Relaxed structures from a DFT study of perovskite SrTiO3 with 1 Al for Ti and 1 Ta for Ti in 4 formula units; lowest arrangement found, stress-free

They can include metastable forms, forms that only their symmetry keeps from distorting, and reference structures, such as a clean host or a free molecule. Many lattices were held, and may come from another functional. Learned potentials proposed many of the starting structures, and made any amorphous part.

A crystal, started in the perovskite structure (AlSr4TaTi2O12), loosely relaxed in PBEsol with the lattice free:
{"group": "P4/m", "cell": {"a": 5.483, "c": 7.84}, "sites": [["Al", "1c", 0.5, 0.5, 0], ["O", "2g", 0, 0, 0.2516], ["O", "2h", 0.5, 0.5, 0.2504], ["O", "4j", 0.2358, 0.7282, 0], ["O", "4k", 0.2239, 0.2723, 0.5], ["Sr", "4i", 0, 0.5, 0.2524], ["Ta", "1a", 0, 0, 0], ["Ti", "1b", 0, 0, 0.5], ["Ti", "1d", 0.5, 0.5, 0.5]]}

A crystal, started in the perovskite structure (AlSr4TaTi2O12), loosely relaxed in PBEsol with the lattice free:
{"group": "P4/m", "cell": {"a": 5.466, "c": 7.872}, "sites": [["Al", "1b", 0, 0, 0.5], ["O", "2g", 0, 0, 0.2475], ["O", "2h", 0.5, 0.5, 0.2501], ["O", "4j", 0.2005, 0.7008, 0], ["O", "4k", 0.2435, 0.2536, 0.5], ["Sr", "4i", 0, 0.5, 0.2688], ["Ta", "1c", 0.5, 0.5, 0], ["Ti", "1a", 0, 0, 0], ["Ti", "1d", 0.5, 0.5, 0.5]]}

A crystal, started in the perovskite structure (AlSr4TaTi2O12), relaxed in PBEsol with the lattice free:
{"group": "P4/m", "cell": {"a": 5.473, "c": 7.832}, "sites": [["Al", "1c", 0.5, 0.5, 0], ["O", "2g", 0, 0, 0.2533], ["O", "2h", 0.5, 0.5, 0.2477], ["O", "4j", 0.247, 0.2571, 0], ["O", "4k", 0.2011, 0.7038, 0.5], ["Sr", "4i", 0, 0.5, 0.2308], ["Ta", "1d", 0.5, 0.5, 0.5], ["Ti", "1a", 0, 0, 0], ["Ti", "1b", 0, 0, 0.5]]}

A crystal, started in the perovskite structure (AlSr4TaTi2O12), relaxed in r2SCAN+rVV10 with the lattice free:
{"group": "P4/m", "cell": {"a": 5.479, "c": 7.833}, "sites": [["Al", "1c", 0.5, 0.5, 0], ["O", "2g", 0, 0, 0.2532], ["O", "2h", 0.5, 0.5, 0.2477], ["O", "4j", 0.2485, 0.2564, 0], ["O", "4k", 0.2041, 0.7066, 0.5], ["Sr", "4i", 0, 0.5, 0.2311], ["Ta", "1d", 0.5, 0.5, 0.5], ["Ti", "1a", 0, 0, 0], ["Ti", "1b", 0, 0, 0.5]]}

A crystal, started in the perovskite structure (AlSr4TaTi2O12), relaxed in LDA with the lattice free:
{"group": "P4/m", "cell": {"a": 5.42, "c": 7.771}, "sites": [["Al", "1c", 0.5, 0.5, 0], ["O", "2g", 0, 0, 0.2531], ["O", "2h", 0.5, 0.5, 0.2471], ["O", "4j", 0.2468, 0.2576, 0], ["O", "4k", 0.1972, 0.7006, 0.5], ["Sr", "4i", 0, 0.5, 0.2303], ["Ta", "1d", 0.5, 0.5, 0.5], ["Ti", "1a", 0, 0, 0], ["Ti", "1b", 0, 0, 0.5]]}
